Relaxed structures from a DFT study of SiO2 (P3121); α-quartz structure, in tension along [0001]

They can include metastable forms, forms that only their symmetry keeps from distorting, and reference structures, such as a clean host or a free molecule. Many lattices were held, and may come from another functional.

The crystal (SiO2), relaxed in r2SCAN with its tensile strain held at 1% and its other strains free:
{"group": "P3_121", "cell": {"a": 4.909, "c": 5.466}, "sites": [["O", "6c", 0.1449, 0.7319, 0.4526], ["Si", "3a", 0, 0.4698, "2/3"]]}

The crystal (SiO2), relaxed in r2SCAN with its tensile strain held at 2.5% and its other strains free:
{"group": "P3_121", "cell": {"a": 4.901, "c": 5.547}, "sites": [["O", "6c", 0.1488, 0.7353, 0.4563], ["Si", "3a", 0, 0.4721, "2/3"]]}

The crystal (SiO2), relaxed in r2SCAN with its tensile strain held at 5% and its other strains free:
{"group": "P3_121", "cell": {"a": 4.893, "c": 5.683}, "sites": [["O", "6c", 0.157, 0.7429, 0.4634], ["Si", "3a", 0, 0.4766, "2/3"]]}

The crystal (SiO2), relaxed in r2SCAN with its tensile strain held at 7.5% and its other strains free:
{"group": "P3_121", "cell": {"a": 4.892, "c": 5.818}, "sites": [["O", "6c", 0.1694, 0.7546, 0.4731], ["Si", "3a", 0, 0.4827, "2/3"]]}

The crystal (SiO2), relaxed in r2SCAN with its tensile strain held at 10% and its other strains free:
{"group": "P3_121", "cell": {"a": 4.89, "c": 5.953}, "sites": [["O", "6c", 0.1882, 0.7732, 0.4867], ["Si", "3a", 0, 0.4915, "2/3"]]}

The crystal (SiO2), relaxed in r2SCAN with its tensile strain held at 12.5% and its other strains free:
{"group": "P3_121", "cell": {"a": 4.856, "c": 6.089}, "sites": [["O", "6c", 0.2042, 0.7891, 0.4977], ["Si", "3a", 0, 0.4986, "2/3"]]}

The crystal (SiO2), relaxed in r2SCAN with its tensile strain held at 15% and its other strains free:
{"group": "P3_121", "cell": {"a": 4.809, "c": 6.224}, "sites": [["O", "6c", 0.2068, 0.414, 0.8334], ["Si", "3a", 0, 0.5, "2/3"]]}

The crystal (SiO2), relaxed in r2SCAN with its tensile strain held at 13.75% and its other strains free:
{"group": "P3_121", "cell": {"a": 4.832, "c": 6.156}, "sites": [["O", "6c", 0.2048, 0.4146, 0.335], ["Si", "3b", 0, 0.5011, "1/6"]]}

The crystal (SiO2), relaxed in r2SCAN with its tensile strain held at 17.5% and its other strains free:
{"group": "P3_121", "cell": {"a": 4.761, "c": 6.359}, "sites": [["O", "6c", 0.206, 0.7926, 0.4995], ["Si", "3a", 0, 0.4997, "2/3"]]}

The crystal (SiO2), relaxed in r2SCAN with its tensile strain held at 20% and its other strains free:
{"group": "P3_121", "cell": {"a": 4.714, "c": 6.494}, "sites": [["O", "6c", 0.2059, 0.7931, 0.4997], ["Si", "3a", 0, 0.4998, "2/3"]]}

The crystal (SiO2), relaxed in r2SCAN with its tensile strain held at 22.5% and its other strains free:
{"group": "P3_121", "cell": {"a": 4.67, "c": 6.63}, "sites": [["O", "6c", 0.2053, 0.4118, 0.8338], ["Si", "3a", 0, 0.5003, "2/3"]]}

The crystal (SiO2), relaxed in r2SCAN with its tensile strain held at 25% and its other strains free:
{"group": "P3_121", "cell": {"a": 4.629, "c": 6.765}, "sites": [["O", "6c", 0.2051, 0.7946, 0.4999], ["Si", "3a", 0, 0.5, "2/3"]]}

The crystal (SiO2), relaxed in r2SCAN with its tensile strain held at 27.5% and its other strains free:
{"group": "P3_121", "cell": {"a": 4.587, "c": 6.9}, "sites": [["O", "6c", 0.2033, 0.409, 0.8341], ["Si", "3a", 0, 0.5005, "2/3"]]}

The crystal (SiO2), relaxed in r2SCAN with its tensile strain held at 30% and its other strains free:
{"group": "P3_121", "cell": {"a": 4.548, "c": 7.036}, "sites": [["O", "6c", 0.2032, 0.7957, 0.9997], ["Si", "3b", 0, 0.4998, "1/6"]]}

The crystal (SiO2), relaxed in r2SCAN with its tensile strain held at 32.5% and its other strains free:
{"group": "P3_121", "cell": {"a": 4.514, "c": 7.171}, "sites": [["O", "6c", 0.2021, 0.4056, 0.8339], ["Si", "3a", 0, 0.5003, "2/3"]]}

The crystal (SiO2), relaxed in r2SCAN with its tensile strain held at 35% and its other strains free:
{"group": "P3_121", "cell": {"a": 4.48, "c": 7.306}, "sites": [["O", "6c", 0.2005, 0.797, 0.4993], ["Si", "3a", 0, 0.4996, "2/3"]]}

The crystal (SiO2), relaxed in r2SCAN with its tensile strain held at 37.5% and its other strains free:
{"group": "P3_121", "cell": {"a": 4.446, "c": 7.442}, "sites": [["O", "6c", 0.1999, 0.4013, 0.8339], ["Si", "3a", 0, 0.5004, "2/3"]]}

The crystal (SiO2), relaxed in r2SCAN with its tensile strain held at 40% and its other strains free:
{"group": "P3_121", "cell": {"a": 4.419, "c": 7.577}, "sites": [["O", "6c", 0.198, 0.7989, 0.4991], ["Si", "3a", 0, 0.4995, "2/3"]]}

The crystal (SiO2), relaxed in r2SCAN with its tensile strain held at 42.5% and its other strains free:
{"group": "P3_121", "cell": {"a": 4.393, "c": 7.712}, "sites": [["O", "6c", 0.1975, 0.3968, 0.834], ["Si", "3a", 0, 0.5004, "2/3"]]}

The crystal (SiO2), relaxed in r2SCAN with its tensile strain held at 45% and its other strains free:
{"group": "P3_121", "cell": {"a": 4.372, "c": 7.847}, "sites": [["O", "6c", 0.1966, 0.8023, 0.9998], ["Si", "3b", 0, 0.5, "1/6"]]}

The crystal (SiO2), relaxed in r2SCAN with its tensile strain held at 50% and its other strains free:
{"group": "P3_121", "cell": {"a": 4.34, "c": 8.118}, "sites": [["O", "6c", 0.1937, 0.3894, 0.834], ["Si", "3a", 0, 0.5005, "2/3"]]}

The crystal (SiO2), relaxed in r2SCAN with its tensile strain held at 52.5% and its other strains free:
{"group": "P3_121", "cell": {"a": 4.372, "c": 8.253}, "sites": [["O", "6c", 0.1625, 0.4184, 0.8711], ["Si", "3a", 0, 0.5313, "2/3"]]}

The crystal (SiO2), relaxed in r2SCAN with its tensile strain held at 51.25% and its other strains free:
{"group": "P3_121", "cell": {"a": 4.333, "c": 8.186}, "sites": [["O", "6c", 0.1907, 0.3881, 0.8355], ["Si", "3a", 0, 0.5014, "2/3"]]}

The crystal (SiO2), relaxed in r2SCAN with its tensile strain held at 51.25% and its other strains free:
{"group": "P3_121", "cell": {"a": 4.37, "c": 8.186}, "sites": [["O", "6c", 0.1632, 0.4134, 0.8676], ["Si", "3a", 0, 0.5275, "2/3"]]}

The crystal (SiO2), relaxed in r2SCAN with its tensile strain held at 50% and its other strains free:
{"group": "P3_121", "cell": {"a": 4.38, "c": 8.118}, "sites": [["O", "6c", 0.1701, 0.4063, 0.8609], ["Si", "3a", 0, 0.5229, "2/3"]]}

The crystal (SiO2), relaxed in r2SCAN with its tensile strain held at 48.75% and its other strains free:
{"group": "P3_121", "cell": {"a": 4.348, "c": 8.05}, "sites": [["O", "6c", 0.1948, 0.3907, 0.8337], ["Si", "3a", 0, 0.5003, "2/3"]]}

The crystal (SiO2), relaxed in r2SCAN with its tensile strain held at 48.75% and its other strains free:
{"group": "P3_121", "cell": {"a": 4.37, "c": 8.05}, "sites": [["O", "6c", 0.1739, 0.4004, 0.8549], ["Si", "3a", 0, 0.518, "2/3"]]}

The crystal (SiO2), relaxed in r2SCAN with its tensile strain held at 47.5% and its other strains free:
{"group": "P3_121", "cell": {"a": 4.356, "c": 7.983}, "sites": [["O", "6c", 0.1919, 0.3919, 0.8363], ["Si", "3a", 0, 0.502, "2/3"]]}

The crystal (SiO2), relaxed in PBEsol with its tensile strain held at 1% and its other strains free:
{"group": "P3_121", "cell": {"a": 4.944, "c": 5.496}, "sites": [["O", "6c", 0.147, 0.7344, 0.454], ["Si", "3a", 0, 0.4714, "2/3"]]}

The crystal (SiO2), relaxed in PBEsol with its tensile strain held at 2.5% and its other strains free:
{"group": "P3_121", "cell": {"a": 4.941, "c": 5.578}, "sites": [["O", "6c", 0.1522, 0.7391, 0.4585], ["Si", "3a", 0, 0.4742, "2/3"]]}

The crystal (SiO2), relaxed in PBEsol with its tensile strain held at 5% and its other strains free:
{"group": "P3_121", "cell": {"a": 4.939, "c": 5.714}, "sites": [["O", "6c", 0.1627, 0.7489, 0.9673], ["Si", "3b", 0, 0.4797, "1/6"]]}

The crystal (SiO2), relaxed in PBEsol with its tensile strain held at 7.5% and its other strains free:
{"group": "P3_121", "cell": {"a": 4.938, "c": 5.85}, "sites": [["O", "6c", 0.1775, 0.7632, 0.4787], ["Si", "3a", 0, 0.4868, "2/3"]]}

The crystal (SiO2), relaxed in PBEsol with its tensile strain held at 10% and its other strains free:
{"group": "P3_121", "cell": {"a": 4.925, "c": 5.986}, "sites": [["O", "6c", 0.2051, 0.7906, 0.4985], ["Si", "3a", 0, 0.4991, "2/3"]]}

The crystal (SiO2), relaxed in PBEsol with its tensile strain held at 8.75% and its other strains free:
{"group": "P3_121", "cell": {"a": 4.944, "c": 5.918}, "sites": [["O", "6c", 0.1949, 0.7803, 0.9912], ["Si", "3b", 0, 0.4945, "1/6"]]}

The crystal (SiO2), relaxed in PBEsol with its tensile strain held at 12.5% and its other strains free:
{"group": "P3_121", "cell": {"a": 4.876, "c": 6.122}, "sites": [["O", "6c", 0.2047, 0.4138, 0.8348], ["Si", "3a", 0, 0.5009, "2/3"]]}

The crystal (SiO2), relaxed in PBEsol with its tensile strain held at 11.25% and its other strains free:
{"group": "P3_121", "cell": {"a": 4.902, "c": 6.054}, "sites": [["O", "6c", 0.2052, 0.4143, 0.8347], ["Si", "3a", 0, 0.5008, "2/3"]]}

The crystal (SiO2), relaxed in PBEsol with its tensile strain held at 10.63% and its other strains free:
{"group": "P3_121", "cell": {"a": 4.914, "c": 6.021}, "sites": [["O", "6c", 0.2055, 0.4144, 0.8345], ["Si", "3a", 0, 0.5007, "2/3"]]}

The crystal (SiO2), relaxed in PBEsol with its tensile strain held at 15% and its other strains free:
{"group": "P3_121", "cell": {"a": 4.827, "c": 6.258}, "sites": [["O", "6c", 0.2065, 0.7931, 0.4999], ["Si", "3a", 0, 0.5, "2/3"]]}

The crystal (SiO2), relaxed in PBEsol with its tensile strain held at 17.5% and its other strains free:
{"group": "P3_121", "cell": {"a": 4.778, "c": 6.394}, "sites": [["O", "6c", 0.2059, 0.7932, 0.4997], ["Si", "3a", 0, 0.4997, "2/3"]]}

The crystal (SiO2), relaxed in PBEsol with its tensile strain held at 20% and its other strains free:
{"group": "P6_422", "cell": {"a": 4.733, "c": 6.53}, "sites": [["O", "6j", 0.2058, 0.4116, 0.5], ["Si", "3c", 0, 0.5, "1/3"]]}

The crystal (SiO2), relaxed in PBEsol with its tensile strain held at 22.5% and its other strains free:
{"group": "P3_121", "cell": {"a": 4.689, "c": 6.667}, "sites": [["O", "6c", 0.2044, 0.7938, 0.4993], ["Si", "3a", 0, 0.4997, "2/3"]]}

The crystal (SiO2), relaxed in PBEsol with its tensile strain held at 25% and its other strains free:
{"group": "P3_121", "cell": {"a": 4.644, "c": 6.803}, "sites": [["O", "6c", 0.2036, 0.7945, 0.4994], ["Si", "3a", 0, 0.4996, "2/3"]]}

The crystal (SiO2), relaxed in PBEsol with its tensile strain held at 27.5% and its other strains free:
{"group": "P3_121", "cell": {"a": 4.602, "c": 6.939}, "sites": [["O", "6c", 0.2027, 0.7952, 0.9993], ["Si", "3b", 0, 0.4996, "1/6"]]}

The crystal (SiO2), relaxed in PBEsol with its tensile strain held at 30% and its other strains free:
{"group": "P3_121", "cell": {"a": 4.561, "c": 7.075}, "sites": [["O", "6c", 0.202, 0.4054, 0.8338], ["Si", "3a", 0, 0.5003, "2/3"]]}

The crystal (SiO2), relaxed in PBEsol with its tensile strain held at 32.5% and its other strains free:
{"group": "P3_121", "cell": {"a": 4.523, "c": 7.211}, "sites": [["O", "6c", 0.2005, 0.7973, 0.4993], ["Si", "3a", 0, 0.4996, "2/3"]]}

The crystal (SiO2), relaxed in PBEsol with its tensile strain held at 35% and its other strains free:
{"group": "P3_121", "cell": {"a": 4.485, "c": 7.347}, "sites": [["O", "6c", 0.1994, 0.401, 0.8341], ["Si", "3a", 0, 0.5004, "2/3"]]}

The crystal (SiO2), relaxed in PBEsol with its tensile strain held at 37.5% and its other strains free:
{"group": "P3_121", "cell": {"a": 4.453, "c": 7.483}, "sites": [["O", "6c", 0.1979, 0.7993, 0.9991], ["Si", "3b", 0, 0.4995, "1/6"]]}

The crystal (SiO2), relaxed in PBEsol with its tensile strain held at 40% and its other strains free:
{"group": "P3_121", "cell": {"a": 4.423, "c": 7.619}, "sites": [["O", "6c", 0.1968, 0.3962, 0.8342], ["Si", "3a", 0, 0.5005, "2/3"]]}

The crystal (SiO2), relaxed in PBEsol with its tensile strain held at 42.5% and its other strains free:
{"group": "P3_121", "cell": {"a": 4.396, "c": 7.755}, "sites": [["O", "6c", 0.196, 0.8025, 0.9995], ["Si", "3b", 0, 0.4997, "1/6"]]}

The crystal (SiO2), relaxed in PBEsol with its tensile strain held at 47.5% and its other strains free:
{"group": "P3_121", "cell": {"a": 4.354, "c": 8.027}, "sites": [["O", "6c", 0.193, 0.3879, 0.8339], ["Si", "3a", 0, 0.5004, "2/3"]]}

The crystal (SiO2), relaxed in PBEsol with its tensile strain held at 50% and its other strains free:
{"group": "P3_121", "cell": {"a": 4.337, "c": 8.163}, "sites": [["O", "6c", 0.1899, 0.3853, 0.335], ["Si", "3b", 0, 0.5012, "1/6"]]}

The crystal (SiO2), relaxed in PBEsol with its tensile strain held at 52.5% and its other strains free:
{"group": "P3_121", "cell": {"a": 4.356, "c": 8.299}, "sites": [["O", "6c", 0.1567, 0.4268, 0.8746], ["Si", "3a", 0, 0.5303, "2/3"]]}

The crystal (SiO2), relaxed in PBEsol with its tensile strain held at 51.25% and its other strains free:
{"group": "P3_121", "cell": {"a": 4.348, "c": 8.231}, "sites": [["O", "6c", 0.1551, 0.4165, 0.8709], ["Si", "3a", 0, 0.5278, "2/3"]]}

The crystal (SiO2), relaxed in PBEsol with its tensile strain held at 50% and its other strains free:
{"group": "P3_121", "cell": {"a": 4.379, "c": 8.163}, "sites": [["O", "6c", 0.1606, 0.4127, 0.3664], ["Si", "3b", 0, 0.5239, "1/6"]]}

The crystal (SiO2), relaxed in PBEsol with its tensile strain held at 48.75% and its other strains free:
{"group": "P3_121", "cell": {"a": 4.345, "c": 8.095}, "sites": [["O", "6c", 0.1914, 0.3866, 0.3345], ["Si", "3b", 0, 0.5008, "1/6"]]}

The crystal (SiO2), relaxed in PBEsol with its tensile strain held at 48.75% and its other strains free:
{"group": "P3_121", "cell": {"a": 4.382, "c": 8.095}, "sites": [["O", "6c", 0.1652, 0.4058, 0.8606], ["Si", "3a", 0, 0.521, "2/3"]]}

The crystal (SiO2), relaxed in PBEsol with its tensile strain held at 47.5% and its other strains free:
{"group": "P3_121", "cell": {"a": 4.369, "c": 8.027}, "sites": [["O", "6c", 0.1706, 0.3967, 0.8531], ["Si", "3a", 0, 0.5152, "2/3"]]}

The crystal (SiO2), relaxed in PBEsol with its tensile strain held at 45% and its other strains free:
{"group": "P3_121", "cell": {"a": 4.373, "c": 7.891}, "sites": [["O", "6c", 0.191, 0.3907, 0.8357], ["Si", "3a", 0, 0.5015, "2/3"]]}

The crystal (SiO2), relaxed in RPBE with its tensile strain held at 1% and its other strains free:
{"group": "P3_121", "cell": {"a": 5.09, "c": 5.635}, "sites": [["O", "6c", 0.1814, 0.7652, 0.4787], ["Si", "3a", 0, 0.4875, "2/3"]]}

The crystal (SiO2), relaxed in RPBE with its tensile strain held at 2.5% and its other strains free:
{"group": "P3_121", "cell": {"a": 5.082, "c": 5.718}, "sites": [["O", "6c", 0.1924, 0.776, 0.4877], ["Si", "3a", 0, 0.4927, "2/3"]]}

The crystal (SiO2), relaxed in RPBE with its tensile strain held at 5% and its other strains free:
{"group": "P3_121", "cell": {"a": 5.043, "c": 5.858}, "sites": [["O", "6c", 0.2064, 0.79, 0.4986], ["Si", "3a", 0, 0.4992, "2/3"]]}

The crystal (SiO2), relaxed in RPBE with its tensile strain held at 7.5% and its other strains free:
{"group": "P3_121", "cell": {"a": 4.993, "c": 5.997}, "sites": [["O", "6c", 0.2076, 0.4164, 0.8338], ["Si", "3a", 0, 0.5002, "2/3"]]}

The crystal (SiO2), relaxed in RPBE with its tensile strain held at 6.25% and its other strains free:
{"group": "P3_121", "cell": {"a": 5.018, "c": 5.927}, "sites": [["O", "6c", 0.2076, 0.4164, 0.8339], ["Si", "3a", 0, 0.5003, "2/3"]]}

The crystal (SiO2), relaxed in RPBE with its tensile strain held at 10% and its other strains free:
{"group": "P6_422", "cell": {"a": 4.945, "c": 6.137}, "sites": [["O", "6j", 0.2082, 0.4163, 0.5], ["Si", "3c", 0, 0.5, "1/3"]]}

The crystal (SiO2), relaxed in RPBE with its tensile strain held at 12.5% and its other strains free:
{"group": "P3_121", "cell": {"a": 4.899, "c": 6.276}, "sites": [["O", "6c", 0.2073, 0.7911, 0.4994], ["Si", "3a", 0, 0.4997, "2/3"]]}

The crystal (SiO2), relaxed in RPBE with its tensile strain held at 15% and its other strains free:
{"group": "P6_422", "cell": {"a": 4.853, "c": 6.416}, "sites": [["O", "6j", 0.2079, 0.4159, 0.5], ["Si", "3c", 0, 0.5, "1/3"]]}

The crystal (SiO2), relaxed in RPBE with its tensile strain held at 17.5% and its other strains free:
{"group": "P3_121", "cell": {"a": 4.809, "c": 6.555}, "sites": [["O", "6c", 0.2068, 0.7912, 0.4993], ["Si", "3a", 0, 0.4996, "2/3"]]}

The crystal (SiO2), relaxed in RPBE with its tensile strain held at 20% and its other strains free:
{"group": "P3_121", "cell": {"a": 4.766, "c": 6.695}, "sites": [["O", "6c", 0.2071, 0.4151, 0.8337], ["Si", "3a", 0, 0.5002, "2/3"]]}

The crystal (SiO2), relaxed in RPBE with its tensile strain held at 22.5% and its other strains free:
{"group": "P3_121", "cell": {"a": 4.726, "c": 6.834}, "sites": [["O", "6c", 0.2064, 0.7919, 0.4994], ["Si", "3a", 0, 0.4997, "2/3"]]}

The crystal (SiO2), relaxed in RPBE with its tensile strain held at 25% and its other strains free:
{"group": "P3_121", "cell": {"a": 4.691, "c": 6.974}, "sites": [["O", "6c", 0.205, 0.7915, 0.4988], ["Si", "3a", 0, 0.4993, "2/3"]]}

The crystal (SiO2), relaxed in RPBE with its tensile strain held at 27.5% and its other strains free:
{"group": "P3_121", "cell": {"a": 4.653, "c": 7.113}, "sites": [["O", "6c", 0.2055, 0.7929, 0.9995], ["Si", "3b", 0, 0.4997, "1/6"]]}

The crystal (SiO2), relaxed in RPBE with its tensile strain held at 30% and its other strains free:
{"group": "P3_121", "cell": {"a": 4.621, "c": 7.252}, "sites": [["O", "6c", 0.2056, 0.7942, 0.5], ["Si", "3a", 0, 0.5, "2/3"]]}

The crystal (SiO2), relaxed in RPBE with its tensile strain held at 32.5% and its other strains free:
{"group": "P3_121", "cell": {"a": 4.594, "c": 7.392}, "sites": [["O", "6c", 0.2046, 0.7948, 0.9999], ["Si", "3b", 0, 0.4999, "1/6"]]}

The crystal (SiO2), relaxed in RPBE with its tensile strain held at 35% and its other strains free:
{"group": "P6_422", "cell": {"a": 4.566, "c": 7.531}, "sites": [["O", "6j", 0.2039, 0.4078, 0.5], ["Si", "3c", 0, 0.5, "1/3"]]}

The crystal (SiO2), relaxed in RPBE with its tensile strain held at 37.5% and its other strains free:
{"group": "P6_422", "cell": {"a": 4.54, "c": 7.671}, "sites": [["O", "6j", 0.2027, 0.4054, 0.5], ["Si", "3c", 0, 0.5, "1/3"]]}

The crystal (SiO2), relaxed in RPBE with its tensile strain held at 40% and its other strains free:
{"group": "P3_121", "cell": {"a": 4.517, "c": 7.81}, "sites": [["O", "6c", 0.2013, 0.403, 0.8334], ["Si", "3a", 0, 0.5, "2/3"]]}

The crystal (SiO2), relaxed in RPBE with its tensile strain held at 42.5% and its other strains free:
{"group": "P3_121", "cell": {"a": 4.498, "c": 7.95}, "sites": [["O", "6c", 0.2002, 0.4007, 0.8334], ["Si", "3a", 0, 0.5, "2/3"]]}

The crystal (SiO2), relaxed in RPBE with its tensile strain held at 45% and its other strains free:
{"group": "P3_121", "cell": {"a": 4.483, "c": 8.089}, "sites": [["O", "6c", 0.1993, 0.8006, 0.9999], ["Si", "3b", 0, 0.4998, "1/6"]]}

The crystal (SiO2), relaxed in RPBE with its tensile strain held at 47.5% and its other strains free:
{"group": "P3_121", "cell": {"a": 4.473, "c": 8.229}, "sites": [["O", "6c", 0.1972, 0.8003, 0.4991], ["Si", "3a", 0, 0.4993, "2/3"]]}

The crystal (SiO2), relaxed in RPBE with its tensile strain held at 47.5% and its other strains free:
{"group": "P3_121", "cell": {"a": 4.579, "c": 8.229}, "sites": [["O", "6c", 0.1799, 0.7359, 0.4603], ["Si", "3a", 0, 0.4708, "2/3"]]}

The crystal (SiO2), relaxed in RPBE with its tensile strain held at 46.25% and its other strains free:
{"group": "P3_121", "cell": {"a": 4.478, "c": 8.159}, "sites": [["O", "6c", 0.1982, 0.8004, 0.9994], ["Si", "3b", 0, 0.4995, "1/6"]]}

The crystal (SiO2), relaxed in RPBE with its tensile strain held at 46.25% and its other strains free:
{"group": "P3_121", "cell": {"a": 4.559, "c": 8.159}, "sites": [["O", "6c", 0.1771, 0.7422, 0.964], ["Si", "3b", 0, 0.4749, "1/6"]]}

The crystal (SiO2), relaxed in RPBE with its tensile strain held at 45% and its other strains free:
{"group": "P3_121", "cell": {"a": 4.548, "c": 8.089}, "sites": [["O", "6c", 0.1773, 0.7532, 0.9697], ["Si", "3b", 0, 0.4774, "1/6"]]}

The crystal (SiO2), relaxed in RPBE with its tensile strain held at 43.75% and its other strains free:
{"group": "P3_121", "cell": {"a": 4.49, "c": 8.02}, "sites": [["O", "6c", 0.1998, 0.3998, 0.8333], ["Si", "3a", 0, 0.4999, "2/3"]]}

The crystal (SiO2), relaxed in RPBE with its tensile strain held at 43.75% and its other strains free:
{"group": "P3_121", "cell": {"a": 4.531, "c": 8.02}, "sites": [["O", "6c", 0.1782, 0.7626, 0.4755], ["Si", "3a", 0, 0.4812, "2/3"]]}

The crystal (SiO2), relaxed in RPBE with its tensile strain held at 42.5% and its other strains free:
{"group": "P3_121", "cell": {"a": 4.513, "c": 7.95}, "sites": [["O", "6c", 0.1822, 0.7754, 0.4838], ["Si", "3a", 0, 0.4876, "2/3"]]}

The crystal (SiO2), relaxed in RPBE with its tensile strain held at 41.1% and its other strains free:
{"group": "P3_121", "cell": {"a": 4.51, "c": 7.872}, "sites": [["O", "6c", 0.1971, 0.7946, 0.9963], ["Si", "3b", 0, 0.4964, "1/6"]]}
